Relaxed structures from a DFT study of interstitial H in InAl7N8 (Cm)

They can include metastable forms and reference structures, such as a clean host or a free molecule. Learned potentials proposed many of the starting structures, and made any amorphous part.

A periodic cell (Al28HIn4N32, charge +1), relaxed in r2SCAN:
65
Lattice="-5.0701 6.3149 5.4776 5.0701 6.3149 -5.4776 -5.1002 6.3149 -5.4806" pbc="T T T"
Al -0.018 11.029 -8.158
N -0.73 9.463 -7.421
Al -2.616 9.475 -7.292
Al -2.506 12.628 -7.297
N -0.589 12.628 -7.282
Al -2.616 15.782 -7.292
In -5.039 6.312 -5.478
N -2.852 6.313 -5.466
Al -0.866 6.314 -5.462
In 0.022 9.453 -5.473
N 2.133 9.457 -5.45
In -5.08 12.628 -5.479
N -2.971 12.628 -5.47
N 2.215 6.314 -5.415
Al -5.105 9.498 -5.443
N -3.174 9.501 -5.448
Al -0.029 12.628 -5.429
Al -5.104 15.759 -5.443
N -3.173 15.754 -5.448
H 1.212 6.312 -5.205
Al 2.648 7.947 -4.471
N -5.655 8.011 -4.451
Al -2.617 7.991 -4.454
N -5.749 10.945 -4.455
Al -2.534 11.065 -4.521
N -0.659 11.149 -4.465
Al -2.535 14.191 -4.521
N -5.748 14.312 -4.455
N -5.655 17.246 -4.451
N -0.731 7.816 -4.437
N -3.187 4.706 -2.662
Al -0.008 4.758 -2.721
N 1.916 4.752 -2.718
Al -5.087 7.913 -2.68
N -3.187 7.921 -2.662
Al -0.007 7.869 -2.721
N 1.917 7.874 -2.717
Al -5.098 11.034 -2.713
N -3.175 11.041 -2.699
Al -0.015 11.048 -2.728
Al -5.098 14.223 -2.713
N -3.175 14.215 -2.699
N -0.705 6.313 -1.956
N -0.661 12.628 -1.95
N -5.8 9.479 -1.943
Al -7.658 12.628 -1.935
Al -2.549 12.628 -1.855
Al -2.483 3.143 -1.801
N -0.568 3.162 -1.808
Al -2.591 6.313 -1.802
Al -2.483 9.483 -1.8
N -0.568 9.465 -1.807
N -5.731 12.628 -1.841
N -3.145 6.314 0.042
In -5.048 9.489 0.004
N -2.937 9.485 0.028
Al -2.523 4.735 0.953
N -5.729 7.791 1.012
Al -2.522 7.892 0.953
Al -7.688 10.95 1.024
Al -2.422 10.995 1.006
N -5.801 11.126 1.04
Al -5.084 7.893 2.75
N -3.181 4.731 2.755
N -3.18 7.896 2.756

A periodic cell (Al28HIn4N32, charge -1), relaxed in r2SCAN:
65
Lattice="-5.0701 6.3149 5.4776 5.0701 6.3149 -5.4776 -5.1002 6.3149 -5.4806" pbc="T T T"
Al -0.078 11.049 -8.199
N -0.765 9.473 -7.443
Al -2.648 9.472 -7.291
N -0.633 12.644 -7.291
Al -2.54 12.653 -7.285
Al -2.661 15.788 -7.329
Al -0.04 6.332 -5.454
In 0.02 9.472 -5.511
N 2.129 9.473 -5.529
In -5.078 12.646 -5.479
Al -0.039 12.612 -5.453
N -3.264 15.787 -5.541
N 1.909 6.316 -5.45
Al -5.12 9.472 -5.428
N -3.171 9.472 -5.434
N -2.972 12.674 -5.443
Al 2.535 7.902 -4.553
N -0.677 7.799 -4.48
Al -2.556 7.876 -4.523
N -5.757 7.995 -4.466
N -5.757 10.949 -4.466
Al -2.556 11.068 -4.523
N -0.677 11.146 -4.48
N -5.792 14.32 -4.47
Al -2.526 14.327 -4.455
N -5.792 17.254 -4.47
N -3.273 4.786 -2.676
Al -0.02 4.755 -2.718
N 1.893 4.765 -2.696
Al -5.123 7.911 -2.719
N -3.208 7.918 -2.712
Al -0.039 7.878 -2.736
N 1.877 7.878 -2.743
Al -5.124 11.033 -2.718
N -3.208 11.027 -2.712
Al -0.039 11.066 -2.735
Al -5.149 14.211 -2.722
N -3.274 14.158 -2.675
Al -2.48 3.157 -1.971
N -0.735 6.319 -1.956
N -5.831 9.472 -1.957
N -0.736 12.625 -1.956
N -0.529 3.157 -1.778
Al -2.632 6.324 -1.822
Al -2.534 9.473 -1.827
N -0.625 9.472 -1.837
Al -7.611 12.606 -1.808
N -5.703 12.616 -1.815
Al -2.633 12.62 -1.82
N -3.16 6.314 0.026
In -5.11 9.473 0.014
N -2.99 9.472 0.011
Al -0.066 9.472 0.018
In -10.148 12.612 -0.002
N -8.043 12.586 0.034
Al -2.535 4.728 0.924
N -5.698 7.74 1.003
Al -2.562 7.889 0.961
Al -7.595 10.932 1.022
Al -2.563 11.055 0.961
N -5.698 11.204 1.003
H -7.028 9.472 1.835
N -3.194 4.752 2.734
Al -5.09 7.875 2.76
N -3.178 7.865 2.782

A periodic cell (Al28HIn4N32, atomic moments summing to 0.6 μB), relaxed in r2SCAN:
65
Lattice="-5.0701 6.3149 5.4776 5.0701 6.3149 -5.4776 -5.1002 6.3149 -5.4806" pbc="T T T"
Al -0.068 11.036 -8.203
N -0.761 9.472 -7.441
Al -2.646 9.472 -7.301
Al -2.537 12.637 -7.301
N -0.62 12.633 -7.294
Al -2.649 15.787 -7.319
N -2.988 6.304 -5.466
Al -0.046 6.327 -5.451
N 1.902 6.315 -5.451
In -0.011 9.472 -5.493
N 2.101 9.472 -5.484
N -2.988 12.64 -5.466
Al -0.046 12.617 -5.451
N -3.216 15.787 -5.483
Al -5.131 9.472 -5.425
N -3.182 9.472 -5.446
N -0.686 7.786 -4.471
Al -2.565 7.888 -4.523
Al 2.521 7.896 -4.528
N -5.77 7.999 -4.466
N -5.77 10.945 -4.466
Al -2.565 11.057 -4.523
N -0.686 11.158 -4.471
Al -2.565 14.228 -4.512
N -5.78 14.318 -4.47
N -5.78 17.256 -4.47
N -3.233 4.742 -2.7
Al -0.026 4.759 -2.72
N 1.884 4.758 -2.707
Al -5.123 7.91 -2.724
N -3.208 7.914 -2.714
Al -0.039 7.877 -2.728
N 1.876 7.874 -2.721
Al -5.123 11.035 -2.723
N -3.208 11.031 -2.714
Al -0.039 11.068 -2.728
Al -5.138 14.223 -2.725
N -3.232 14.203 -2.7
N -0.739 6.315 -1.963
N -5.829 9.472 -1.966
N -0.739 12.629 -1.963
Al -2.519 3.157 -1.85
N -0.573 3.157 -1.798
Al -2.627 6.322 -1.824
Al -2.524 9.472 -1.829
N -0.607 9.472 -1.823
Al -7.607 12.623 -1.824
N -5.69 12.627 -1.817
Al -2.627 12.623 -1.824
N -3.168 6.314 0.027
In 0 6.319 -0.006
In -5.085 9.472 -0.015
N -2.975 9.472 0.007
Al -0.056 9.472 0.031
In 0.001 12.625 -0.006
Al -2.549 4.733 0.949
N -5.738 7.77 1.006
Al -2.555 7.892 0.958
Al -7.636 11.031 0.966
Al -2.555 11.053 0.958
N -5.738 11.174 1.006
H -6.804 9.472 1.834
N -3.194 4.756 2.757
Al -5.096 7.871 2.758
N -3.186 7.872 2.77

A periodic cell (Al56HIn8N64, charge +1), relaxed in r2SCAN:
129
Lattice="-10.1702 -6.3149 -0.003 10.1702 -6.3149 0.003 0.0301 -6.3149 10.9582" pbc="T T T"
In -5.055 -9.456 -0.002
N -2.945 -9.472 0.018
Al -0.013 -9.469 0.028
N 1.922 -9.451 0.019
Al -5.962 -6.315 0.005
N -2.888 -6.315 0.05
In 0.039 -6.315 0
N 2.144 -6.315 0.007
Al 5.078 -6.315 0.042
N 7.035 -6.315 0.03
In -5.056 -3.174 -0.002
N -2.946 -3.158 0.018
Al -0.014 -3.161 0.028
N 1.922 -3.179 0.018
H -3.894 -6.317 0.232
Al -2.519 -11.061 0.959
Al 2.473 -10.957 1.015
N -0.626 -10.945 1.013
Al -7.697 -7.988 1.011
Al -2.447 -7.951 0.998
N -0.596 -8.013 1.029
Al 2.569 -7.881 0.96
Al 7.651 -7.884 0.963
N -5.811 -7.817 1.033
N 4.448 -7.789 1.015
N -5.812 -4.813 1.033
N 4.448 -4.84 1.015
Al -2.448 -4.679 0.998
Al 2.569 -4.748 0.96
N -0.596 -4.617 1.029
N -0.626 -1.686 1.014
N -3.16 -11.068 2.763
Al -0.021 -11.03 2.777
N 1.889 -11.027 2.796
N -8.281 -7.917 2.793
Al -5.091 -7.872 2.753
N -3.172 -7.877 2.754
Al 0.029 -7.914 2.775
N 1.938 -7.913 2.771
Al 5.094 -7.876 2.76
N 7.011 -7.876 2.767
Al 10.149 -7.915 2.78
Al -5.091 -4.757 2.753
N -3.173 -4.753 2.754
Al 5.094 -4.753 2.759
Al 0.028 -4.716 2.775
N 1.938 -4.718 2.771
N -0.709 -9.464 3.529
N -5.793 -6.315 3.515
N 4.395 -6.315 3.524
N -0.71 -3.166 3.529
Al -2.487 -12.63 3.66
N -0.569 -12.63 3.674
Al 2.489 -12.63 3.667
Al -7.563 -9.476 3.669
N -5.644 -9.469 3.663
Al -2.597 -9.474 3.663
Al 2.608 -9.468 3.672
N 4.527 -9.475 3.666
Al 7.574 -9.471 3.667
Al -2.484 -6.315 3.654
N -0.561 -6.315 3.663
Al 2.51 -6.315 3.66
In -5.057 -12.63 5.479
N -2.947 -12.63 5.489
Al -0.004 -12.63 5.524
N 1.949 -12.63 5.512
In -10.145 -9.47 5.478
N -8.033 -9.468 5.487
Al -5.085 -9.472 5.516
N -3.137 -9.473 5.512
In 0.026 -9.476 5.48
N 2.138 -9.477 5.49
Al 5.085 -9.473 5.519
N 7.033 -9.472 5.515
In -5.061 -6.315 5.472
N -2.948 -6.316 5.483
Al -0.001 -6.315 5.515
N 1.954 -6.315 5.509
Al -2.519 -14.207 6.435
Al 2.575 -14.208 6.438
Al -2.519 -11.053 6.436
Al 2.576 -11.052 6.438
Al 7.649 -11.053 6.439
Al -7.601 -11.042 6.42
Al -2.52 -7.892 6.436
Al 2.569 -7.903 6.423
N -0.64 -14.097 6.5
N -0.64 -11.163 6.5
N -5.725 -10.937 6.492
N 4.454 -10.938 6.499
N -5.717 -8.007 6.496
N 4.445 -8.007 6.496
N -0.644 -7.78 6.487
N -0.645 -4.85 6.488
Al 0.027 -14.192 8.234
N 1.938 -14.189 8.244
Al 0.027 -11.068 8.234
N 1.938 -11.071 8.244
Al 10.162 -11.056 8.228
N -8.269 -11.046 8.22
Al -5.083 -11.034 8.235
Al 5.102 -11.033 8.241
Al -5.068 -7.912 8.238
Al -0.008 -7.89 8.225
N 1.902 -7.9 8.223
Al 5.087 -7.91 8.237
N -3.167 -14.217 8.252
N -3.167 -11.043 8.252
N 7.02 -11.031 8.254
N -3.151 -7.914 8.251
Al -7.648 -12.63 9.009
N -0.66 -12.63 9.004
N -5.771 -9.477 9.008
N 4.399 -9.467 9.011
N -0.664 -6.316 9.008
Al -2.47 -15.781 9.135
N -0.554 -15.782 9.145
Al 2.511 -15.78 9.128
N -5.722 -12.63 9.107
Al -2.534 -12.63 9.09
Al 2.628 -12.63 9.132
Al 7.603 -12.631 9.138
Al -2.471 -9.479 9.136
N -0.554 -9.478 9.144
Al 2.512 -9.48 9.128
N 4.548 -12.63 9.15
In -10.103 -12.63 10.952
N -7.914 -12.63 10.953

A periodic cell (Al56HIn8N64, charge -1), relaxed in r2SCAN:
129
Lattice="-10.1702 -6.3149 -0.003 10.1702 -6.3149 0.003 0.0301 -6.3149 10.9582" pbc="T T T"
In -5.073 -9.472 0.014
N -2.952 -9.472 0.003
Al -0.012 -9.472 0.036
N 1.939 -9.472 0.027
N -8.02 -6.353 0.024
In -10.127 -6.333 0.003
Al -5.091 -6.299 0.026
N -3.141 -6.307 0.018
In 0.044 -6.296 0.006
N 2.151 -6.276 0.027
Al 5.079 -6.33 0.029
N 7.03 -6.323 0.02
N -2.972 -3.158 0.001
Al -0.041 -3.157 0.023
Al -2.528 -11.055 0.949
Al -2.528 -7.889 0.95
Al 2.553 -11.071 0.958
N -0.646 -10.945 1.007
Al -7.58 -8.009 1.022
N -0.647 -7.999 1.008
Al 2.553 -7.872 0.959
Al 7.63 -7.896 0.957
N 4.433 -7.787 1.016
N -5.683 -7.744 1.001
N 4.488 -4.886 1.003
N -5.738 -4.843 1.013
Al -2.54 -4.733 0.954
N -0.674 -4.622 1.015
Al 2.591 -4.62 1.024
N -0.674 -1.692 1.015
H 3.176 -3.157 1.838
N -3.158 -11.071 2.762
Al 5.073 -11.072 2.759
Al -0.009 -11.033 2.755
N 1.907 -11.022 2.767
Al -5.073 -7.877 2.754
N -3.158 -7.873 2.763
Al -0.01 -7.911 2.755
N 1.906 -7.922 2.767
Al 5.073 -7.872 2.759
N 6.986 -7.875 2.768
Al 10.14 -7.9 2.765
N -8.329 -7.841 2.801
N -3.184 -4.755 2.765
N 1.841 -4.787 2.805
Al 5.098 -4.752 2.757
Al -0.03 -4.729 2.763
Al -7.542 -9.472 3.511
N -0.707 -9.472 3.521
N -5.797 -6.317 3.522
N 4.373 -6.312 3.524
N -0.727 -3.157 3.524
Al -2.497 -12.628 3.659
N -0.591 -12.616 3.672
Al 2.476 -12.619 3.659
N -5.591 -9.472 3.696
Al -2.597 -9.472 3.656
Al 2.592 -9.472 3.655
N 4.515 -9.472 3.669
Al 7.566 -9.472 3.659
Al -2.497 -6.316 3.659
N -0.591 -6.328 3.672
Al 2.476 -6.325 3.659
N -8.002 -9.473 5.439
N -2.954 -12.633 5.491
Al -0.006 -12.632 5.514
N 1.945 -12.623 5.514
In -10.11 -9.472 5.452
Al -5.079 -9.472 5.523
N -3.122 -9.472 5.517
In 0.02 -9.472 5.477
N 2.133 -9.472 5.488
Al 5.075 -9.472 5.52
N 7.024 -9.472 5.512
In -5.066 -6.313 5.474
N -2.954 -6.312 5.492
Al -0.006 -6.312 5.514
N 1.945 -6.321 5.513
In 5.104 -6.317 5.476
Al -2.513 -14.211 6.434
Al 2.572 -14.218 6.419
Al -2.516 -11.055 6.438
Al 2.566 -11.051 6.437
Al -7.598 -11.041 6.416
Al 7.657 -11.048 6.437
Al -2.516 -7.89 6.438
Al 2.566 -7.893 6.436
N -0.633 -14.105 6.49
N -0.64 -11.168 6.494
N -5.719 -10.94 6.494
N 4.446 -10.937 6.5
N -5.719 -8.004 6.495
N 4.445 -8.007 6.5
N -0.639 -7.777 6.493
N -0.634 -4.839 6.489
N -3.155 -14.227 8.243
Al 0.019 -14.191 8.234
N 1.934 -14.189 8.241
Al 5.095 -14.224 8.236
N -8.237 -11.07 8.237
Al 0.008 -11.069 8.236
N 1.923 -11.071 8.233
Al -5.075 -11.036 8.232
N -3.16 -11.038 8.242
Al 5.097 -11.032 8.244
N 7.016 -11.033 8.246
N -3.16 -7.907 8.242
Al 0.009 -7.876 8.236
N 1.923 -7.873 8.232
Al 5.096 -7.913 8.244
Al 0.019 -4.753 8.234
N -0.68 -12.632 9.008
N -5.774 -9.473 8.995
N 4.393 -9.472 9.012
N -0.68 -6.313 9.007
Al -2.466 -15.787 9.133
N -0.546 -15.787 9.142
Al 2.507 -15.787 9.131
Al -7.556 -12.64 9.144
N -5.634 -12.626 9.138
Al -2.568 -12.63 9.132
Al 2.614 -12.619 9.147
N 4.537 -12.633 9.14
Al 7.603 -12.63 9.134
Al -2.483 -9.473 9.126
N -0.576 -9.472 9.126
Al 2.492 -9.472 9.121
N 1.888 -9.472 10.903
In -5.053 -9.473 10.952

A periodic cell (Al56HIn8N64, atomic moments summing to 0.6 μB), relaxed in r2SCAN:
129
Lattice="-10.1702 -6.3149 -0.003 10.1702 -6.3149 0.003 0.0301 -6.3149 10.9582" pbc="T T T"
N -2.958 -9.472 0.007
Al -0.019 -9.472 0.037
N 1.933 -9.472 0.027
In -10.156 -6.322 -0.002
N -8.046 -6.321 0.007
Al -5.101 -6.303 0.025
N -3.153 -6.313 0.024
In 0.014 -6.309 0.001
N 2.124 -6.309 0.011
Al 5.068 -6.326 0.027
N 7.017 -6.317 0.027
N -2.969 -3.158 0.006
Al -0.035 -3.157 0.033
N 1.903 -3.157 0.004
Al -2.529 -11.053 0.954
Al 2.55 -11.055 0.959
N -0.651 -10.94 1.014
N -0.651 -8.004 1.014
Al -7.619 -7.908 0.964
Al -2.529 -7.892 0.954
Al 2.55 -7.89 0.958
Al 7.633 -7.894 0.958
N -5.721 -7.766 1.008
N 4.43 -7.781 1.016
N 4.449 -4.863 1.011
N -5.74 -4.848 1.014
Al -2.537 -4.735 0.955
Al 2.551 -4.721 0.967
N -0.663 -4.622 1.017
N -0.663 -1.693 1.017
H 3.357 -3.157 1.841
N -3.17 -11.071 2.762
Al 5.075 -11.07 2.761
Al -0.008 -11.033 2.759
N 1.909 -11.03 2.766
N -8.285 -7.89 2.775
Al -5.079 -7.869 2.759
N -3.17 -7.875 2.763
Al -0.008 -7.912 2.759
N 1.908 -7.915 2.766
Al 5.075 -7.875 2.76
N 6.99 -7.875 2.767
Al 10.15 -7.908 2.764
N -3.18 -4.756 2.764
Al 5.09 -4.76 2.762
Al -0.02 -4.722 2.761
N 1.885 -4.74 2.777
N -0.708 -9.472 3.526
N -5.797 -6.316 3.524
N 4.373 -6.313 3.527
N -0.716 -3.157 3.525
Al -7.578 -9.473 3.634
Al -2.494 -12.629 3.657
N -0.578 -12.626 3.667
Al 2.482 -12.624 3.659
N -5.633 -9.472 3.677
Al -2.596 -9.473 3.654
Al 2.592 -9.472 3.656
N 4.513 -9.472 3.666
Al 7.568 -9.473 3.657
Al -2.494 -6.315 3.657
N -0.578 -6.318 3.667
Al 2.482 -6.321 3.658
In -5.066 -12.631 5.478
N -2.955 -12.63 5.488
Al -0.008 -12.629 5.515
N 1.944 -12.626 5.51
In -10.143 -9.473 5.469
N -8.034 -9.473 5.478
Al -5.088 -9.472 5.526
N -3.138 -9.472 5.51
In 0.02 -9.473 5.479
N 2.133 -9.472 5.488
Al 5.075 -9.472 5.517
N 7.026 -9.472 5.51
In -5.066 -6.315 5.478
N -2.955 -6.314 5.489
Al -0.008 -6.314 5.515
N 1.944 -6.319 5.51
Al -2.518 -14.209 6.434
Al 2.566 -14.209 6.432
Al -7.604 -11.051 6.429
Al -2.517 -11.053 6.435
Al 7.652 -11.05 6.437
Al 2.565 -11.05 6.436
Al -2.517 -7.892 6.435
Al 2.565 -7.894 6.436
N -0.639 -14.097 6.493
N -0.64 -11.165 6.495
N -5.725 -10.939 6.494
N 4.443 -10.937 6.496
N -5.726 -8.005 6.494
N 4.443 -8.007 6.497
N -0.64 -7.779 6.495
N -0.64 -4.847 6.494
N -3.16 -14.227 8.243
Al 0.011 -14.189 8.236
N 1.926 -14.19 8.243
Al 5.092 -14.225 8.237
N -8.244 -11.07 8.24
Al 0.008 -11.068 8.237
N 1.923 -11.067 8.241
Al -5.078 -11.034 8.234
N -3.163 -11.034 8.242
Al 5.094 -11.033 8.237
N 7.011 -11.033 8.246
N -3.163 -7.911 8.241
Al 0.008 -7.876 8.237
N 1.923 -7.878 8.241
Al 5.094 -7.911 8.237
Al 0.01 -4.755 8.236
N -0.69 -12.63 9.005
N -5.776 -9.472 9
N 4.392 -9.472 9.006
N -0.69 -6.315 9.005
Al -2.47 -15.787 9.132
N -0.55 -15.787 9.142
Al 2.504 -15.788 9.131
Al -7.562 -12.634 9.131
N -5.64 -12.629 9.139
Al -2.578 -12.63 9.13
Al 2.609 -12.625 9.134
N 4.53 -12.63 9.141
Al 7.592 -12.63 9.133
Al -2.48 -9.472 9.13
N -0.563 -9.472 9.14
Al 2.5 -9.473 9.129
In -5.033 -15.787 10.948
In -5.051 -9.473 10.954

A periodic cell (Al28HIn4N32, charge +1), relaxed in r2SCAN:
65
Lattice="-5.0701 6.3149 5.4776 5.0701 6.3149 -5.4776 -5.1002 6.3149 -5.4806" pbc="T T T"
Al 0.006 11.136 -8.221
N -0.796 9.466 -7.535
Al -2.76 9.466 -7.289
Al -2.541 12.629 -7.316
N -0.614 12.642 -7.298
Al -2.64 15.78 -7.321
N 1.904 6.305 -5.463
In -0.007 9.459 -5.489
N 2.083 9.464 -5.5
N -3 12.624 -5.483
Al -0.045 12.637 -5.451
N -3.18 15.778 -5.463
Al -0.047 6.29 -5.447
N -3.19 9.463 -5.449
N -0.684 7.781 -4.503
Al -2.57 7.879 -4.532
Al 2.52 7.881 -4.536
N -5.774 7.99 -4.48
N -5.772 10.939 -4.479
Al -2.57 11.048 -4.535
N -0.685 11.145 -4.509
Al -2.558 14.199 -4.544
N -5.769 17.239 -4.456
N -5.769 14.323 -4.444
H -6.058 15.745 -3.092
N -3.188 4.716 -2.72
N 1.874 4.748 -2.719
Al -0.042 4.753 -2.734
Al -5.118 7.919 -2.736
N -3.203 7.904 -2.727
Al -0.031 7.874 -2.742
N 1.88 7.87 -2.731
Al -5.117 11.007 -2.734
N -3.201 11.021 -2.729
Al -0.03 11.053 -2.747
Al -5.052 14.098 -2.735
N -3.182 14.21 -2.718
N -0.732 6.319 -1.975
N -5.824 9.463 -1.97
N -0.733 12.607 -1.979
N -0.582 3.145 -1.824
Al -2.499 3.151 -1.842
Al -2.611 6.321 -1.834
Al -2.519 9.463 -1.835
N -0.596 9.465 -1.83
Al -7.612 12.612 -1.835
N -5.684 12.598 -1.818
Al -2.611 12.603 -1.833
Al -0.046 3.149 0.037
N -3.165 6.309 0.015
In -0.009 6.312 -0.024
In -5.082 9.465 -0.021
N -2.969 9.464 0.002
Al -0.022 9.464 0.012
N -8.07 12.62 -0.003
In -0.008 12.617 -0.025
Al -2.548 4.732 0.941
Al -2.563 7.88 0.945
Al -7.628 11.042 0.934
Al -2.561 11.049 0.944
N -5.754 7.779 1.001
N -5.754 11.147 1.004
N -3.19 4.743 2.744
Al -5.109 7.857 2.74
N -3.192 7.865 2.761

A periodic cell (Al28HIn4N32, charge +1), relaxed in r2SCAN:
65
Lattice="-5.0701 6.3149 5.4776 5.0701 6.3149 -5.4776 -5.1002 6.3149 -5.4806" pbc="T T T"
Al -0.009 11.027 -8.216
N -0.721 9.438 -7.481
Al -2.625 9.457 -7.312
Al -2.509 12.625 -7.327
N -0.59 12.611 -7.315
Al -2.595 15.771 -7.342
Al -5.108 9.465 -5.455
N -3.158 9.466 -5.465
In 0.005 9.466 -5.503
N 2.117 9.458 -5.489
N -2.984 12.638 -5.479
Al -0.035 12.613 -5.468
N -3.139 15.775 -5.479
Al -0.019 6.296 -5.443
N -0.658 7.774 -4.495
Al -2.538 7.881 -4.542
Al 2.55 7.881 -4.542
N -5.743 7.997 -4.483
N -5.743 10.957 -4.478
Al -2.543 11.042 -4.536
N -0.667 11.152 -4.496
Al -2.514 14.201 -4.537
N -5.738 17.212 -4.491
N -5.785 14.382 -4.429
H -6.024 15.282 -3.937
Al -0.003 7.868 -2.759
Al -0.005 11.067 -2.759
N -3.171 4.703 -2.733
Al -0.001 4.742 -2.732
N 1.915 4.741 -2.725
Al -5.09 7.895 -2.742
N -3.176 7.897 -2.733
N 1.907 7.864 -2.735
Al -5.082 11.011 -2.734
N -3.173 11.018 -2.728
N -3.155 14.206 -2.726
Al -5.03 14.158 -2.638
N -0.709 6.321 -1.966
N -5.787 9.455 -1.985
N -0.701 12.613 -1.973
Al -2.602 6.304 -1.853
N -0.568 9.463 -1.857
Al -2.479 3.151 -1.837
N -0.564 3.151 -1.825
Al -2.496 9.455 -1.844
Al -7.583 12.607 -1.838
N -5.655 12.595 -1.818
Al -2.579 12.602 -1.837
Al 0.061 9.522 -0.081
N -3.147 6.288 0
In 0.025 6.297 -0.035
N -2.958 9.45 -0.006
In -5.076 9.474 -0.029
In -10.151 12.626 -0.018
N -8.041 12.615 -0.008
N -3.137 12.614 0.011
Al -2.526 4.716 0.938
Al -2.642 7.852 0.927
Al -7.598 11.047 0.94
Al -2.532 11.04 0.935
N -5.711 7.772 0.995
N -5.724 11.151 1.009
N -3.161 4.738 2.743
Al -5.083 7.866 2.749
N -3.165 7.857 2.752

A periodic cell (Al28HIn4N32, charge +1), relaxed in HSE06:
65
Lattice="-5.0701 6.3149 5.4776 5.0701 6.3149 -5.4776 -5.1002 6.3149 -5.4806" pbc="T T T"
Al -0.017 11.026 -8.156
N -0.728 9.462 -7.415
Al -2.616 9.476 -7.296
Al -2.504 12.629 -7.297
N -0.587 12.628 -7.28
Al -2.616 15.78 -7.295
In -5.038 6.315 -5.478
N -2.863 6.314 -5.473
Al -0.878 6.313 -5.458
In 0.023 9.454 -5.473
In -5.076 12.628 -5.478
N -2.971 12.629 -5.47
N 2.212 6.313 -5.413
Al -5.101 9.499 -5.441
N -3.168 9.5 -5.449
N 2.13 9.451 -5.449
Al -0.026 12.629 -5.426
Al -5.101 15.756 -5.442
N -3.169 15.758 -5.448
H 1.214 6.311 -5.219
Al 2.655 7.944 -4.47
N -5.648 8.008 -4.452
Al -2.619 7.989 -4.453
N -5.748 10.948 -4.458
Al -2.538 11.066 -4.518
N -0.66 11.147 -4.469
Al -2.538 14.192 -4.518
N -5.749 14.307 -4.458
N -5.646 17.248 -4.453
N -0.731 7.819 -4.438
N -3.185 4.704 -2.662
Al -0.009 4.757 -2.718
N 1.917 4.755 -2.719
Al -5.088 7.915 -2.678
N -3.186 7.922 -2.661
Al -0.01 7.869 -2.719
N 1.915 7.873 -2.719
Al -5.103 11.034 -2.714
N -3.177 11.046 -2.696
Al -0.018 11.049 -2.729
Al -5.103 14.222 -2.714
N -3.178 14.211 -2.696
N -0.701 6.313 -1.95
N -5.798 9.479 -1.937
Al -7.664 12.628 -1.943
Al -2.544 12.629 -1.852
N -0.656 12.628 -1.945
Al -2.484 3.14 -1.8
N -0.569 3.162 -1.805
Al -2.59 6.313 -1.804
Al -2.484 9.486 -1.801
N -0.569 9.466 -1.806
N -5.736 12.628 -1.838
N -3.142 6.313 0.04
In -5.046 9.487 0.005
N -2.94 9.49 0.028
Al -2.524 4.732 0.951
N -5.73 7.795 1.01
Al -2.525 7.895 0.951
Al -7.687 10.954 1.024
Al -2.414 10.996 1.008
N -5.799 11.122 1.04
Al -5.088 7.893 2.749
N -3.183 4.727 2.753
N -3.183 7.899 2.753

A periodic cell (Al28HIn4N32, net moment 1 μB), relaxed in HSE06:
65
Lattice="-5.0701 6.3149 5.4776 5.0701 6.3149 -5.4776 -5.1002 6.3149 -5.4806" pbc="T T T"
Al -0.065 11.036 -8.204
N -0.755 9.472 -7.436
Al -2.644 9.472 -7.301
Al -2.536 12.635 -7.303
N -0.618 12.633 -7.294
Al -2.646 15.787 -7.312
N -3 6.314 -5.471
N 1.899 6.314 -5.452
In -0.018 9.472 -5.489
N 2.088 9.472 -5.472
N -3 12.631 -5.471
N -3.209 15.787 -5.474
Al -0.051 6.325 -5.448
Al -5.136 9.472 -5.432
N -3.187 9.472 -5.448
Al -0.051 12.62 -5.448
N -0.685 7.79 -4.472
Al -2.565 7.892 -4.524
Al 2.521 7.893 -4.527
N -5.769 7.997 -4.47
N -5.77 10.947 -4.47
Al -2.565 11.052 -4.523
N -0.685 11.154 -4.472
Al -2.57 14.216 -4.518
N -5.776 14.314 -4.472
N -5.776 17.261 -4.472
N -3.226 4.737 -2.703
Al -0.025 4.763 -2.72
N 1.886 4.756 -2.711
Al -5.124 7.91 -2.726
N -3.207 7.914 -2.713
Al -0.038 7.876 -2.728
N 1.879 7.877 -2.719
Al -5.124 11.035 -2.726
N -3.207 11.031 -2.713
Al -0.038 11.068 -2.728
Al -5.135 14.223 -2.726
N -3.226 14.208 -2.703
N -0.736 6.316 -1.955
N -5.823 9.472 -1.96
N -0.736 12.628 -1.955
Al -2.525 3.157 -1.836
N -0.579 3.157 -1.806
Al -2.628 6.32 -1.825
Al -2.519 9.472 -1.83
N -0.602 9.472 -1.822
Al -7.606 12.624 -1.825
N -5.688 12.626 -1.817
Al -2.628 12.624 -1.825
N -3.171 6.316 0.026
In -0.003 6.317 -0.006
In -5.08 9.472 -0.019
N -2.981 9.472 0.004
Al -0.052 9.472 0.033
In -0.003 12.628 -0.006
Al -2.549 4.737 0.95
N -5.739 7.778 1.004
Al -2.553 7.893 0.954
Al -7.64 11.044 0.96
Al -2.553 11.052 0.954
N -5.74 11.166 1.004
H -6.797 9.472 1.841
N -3.191 4.753 2.759
Al -5.095 7.867 2.758
N -3.184 7.873 2.767
